Relaxed surfaces of Mn3Al18C11 (P2/c)

Miller indices refer to the conventional cell with roughly a = 40.1 Å, b = 3.3 Å, c = 5.8 Å, beta = 92.3°. A slab's termination, or an adsorbate's site, needn't be the most stable one. Unless it was free, the lattice is the bulk crystal's, which may come from another functional.

A (100) slab (36 Al, 22 C and 6 Mn atoms, net moment 17.8 μB), relaxed in r2SCAN with the first 48 atoms held:
64
Lattice="3.3253 0 0 0 5.8161 0 0 0 52.5557" pbc="T T F"
Al 0.839 0.644 11.382
Al 2.486 3.552 11.382
C 0.832 0.639 13.296
C 2.494 3.547 13.296
Al 2.495 1.616 13.633
Al 0.831 4.524 13.633
Al 0.832 0.638 15.456
Al 2.494 3.546 15.456
C 2.494 1.615 15.793
C 0.831 4.523 15.793
Al 2.494 1.611 17.707
Al 0.831 4.519 17.707
C 0.831 0.648 18.701
C 2.494 3.556 18.701
Al 0.831 2.593 19.695
Al 2.494 5.501 19.695
C 0.831 2.589 21.609
C 2.494 5.497 21.609
Al 0.832 0.658 21.947
Al 2.494 3.566 21.947
Al 0.831 2.588 23.769
Al 2.495 5.496 23.769
C 0.832 0.657 24.106
C 2.494 3.565 24.106
Al 0.839 0.653 26.021
Al 2.486 3.561 26.021
C 0.84 2.598 27.014
C 2.485 5.506 27.014
Al 2.52 1.635 28.009
Al 0.805 4.543 28.009
C 2.557 1.63 29.924
C 0.768 4.538 29.924
Al 0.901 2.61 30.263
Al 2.424 5.518 30.263
Al 2.595 1.617 32.09
Al 0.73 4.525 32.09
C 0.935 2.608 32.424
C 2.39 5.516 32.424
Al 1.4 2.74 34.338
Al 1.925 5.648 34.338
Mn 3.303 1.293 35.936
Mn 0.022 4.202 35.936
Al 1.658 2.748 37.361
Al 1.668 5.656 37.361
Mn 0 1.296 38.753
Mn 0 4.204 38.753
Al 1.658 2.752 40.145
Al 1.668 5.66 40.145
Al 2.493 1.599 7.233
Al 0.832 4.507 7.233
C 0.831 2.575 7.452
C 2.495 5.483 7.452
Al 0.829 2.57 9.39
Al 2.496 5.478 9.39
C 2.495 1.606 10.391
C 0.831 4.515 10.391
Mn 0.029 1.297 41.57
Mn 3.296 4.205 41.57
Al 1.402 2.765 43.164
Al 1.923 5.673 43.164
C 2.359 0.002 45.111
C 0.967 2.91 45.111
Al 0.698 0.997 45.323
Al 2.627 3.905 45.323

A (100) slab (36 Al, 22 C and 6 Mn atoms, net moment 17.6 μB), relaxed in r2SCAN with the first 48 atoms held:
64
Lattice="3.3253 0 0 0 5.8161 0 0 0 52.5599" pbc="T T F"
Al 0.831 2.593 11.379
Al 2.494 5.501 11.379
C 0.831 2.589 13.293
C 2.494 5.497 13.293
Al 0.832 0.658 13.631
Al 2.494 3.566 13.631
Al 0.831 2.588 15.453
Al 2.495 5.496 15.453
C 0.832 0.657 15.79
C 2.494 3.565 15.79
Al 0.839 0.653 17.705
Al 2.486 3.561 17.705
C 0.84 2.598 18.698
C 2.485 5.506 18.698
Al 2.52 1.635 19.693
Al 0.805 4.543 19.693
C 2.557 1.63 21.607
C 0.768 4.538 21.607
Al 0.901 2.61 21.947
Al 2.424 5.518 21.947
Al 2.595 1.617 23.773
Al 0.73 4.525 23.773
C 0.935 2.608 24.108
C 2.39 5.516 24.108
Al 1.4 2.74 26.022
Al 1.925 5.648 26.022
Mn 3.303 1.293 27.62
Mn 0.022 4.202 27.62
Al 1.658 2.748 29.045
Al 1.668 5.656 29.045
Mn 0 1.296 30.437
Mn 0 4.204 30.437
Al 1.658 2.752 31.829
Al 1.668 5.66 31.829
Mn 0.022 1.299 33.253
Mn 3.303 4.207 33.253
Al 1.4 2.76 34.851
Al 1.925 5.668 34.851
C 0.935 2.892 36.765
C 2.39 5.8 36.765
Al 0.73 0.975 37.1
Al 2.595 3.883 37.1
Al 0.901 2.891 38.927
Al 2.424 5.799 38.927
C 0.768 0.963 39.266
C 2.557 3.871 39.266
Al 0.805 0.958 41.18
Al 2.52 3.866 41.18
Al 0.831 0.641 7.229
Al 2.494 3.549 7.229
C 2.494 1.618 7.449
C 0.831 4.526 7.449
Al 2.494 1.611 9.387
Al 0.831 4.519 9.387
C 0.831 0.648 10.388
C 2.494 3.556 10.388
C 0.841 2.903 42.172
C 2.484 5.811 42.172
Al 2.486 1.939 43.173
Al 0.839 4.847 43.173
C 2.493 1.933 45.111
C 0.832 4.841 45.111
Al 2.495 0.001 45.331
Al 0.83 2.909 45.331
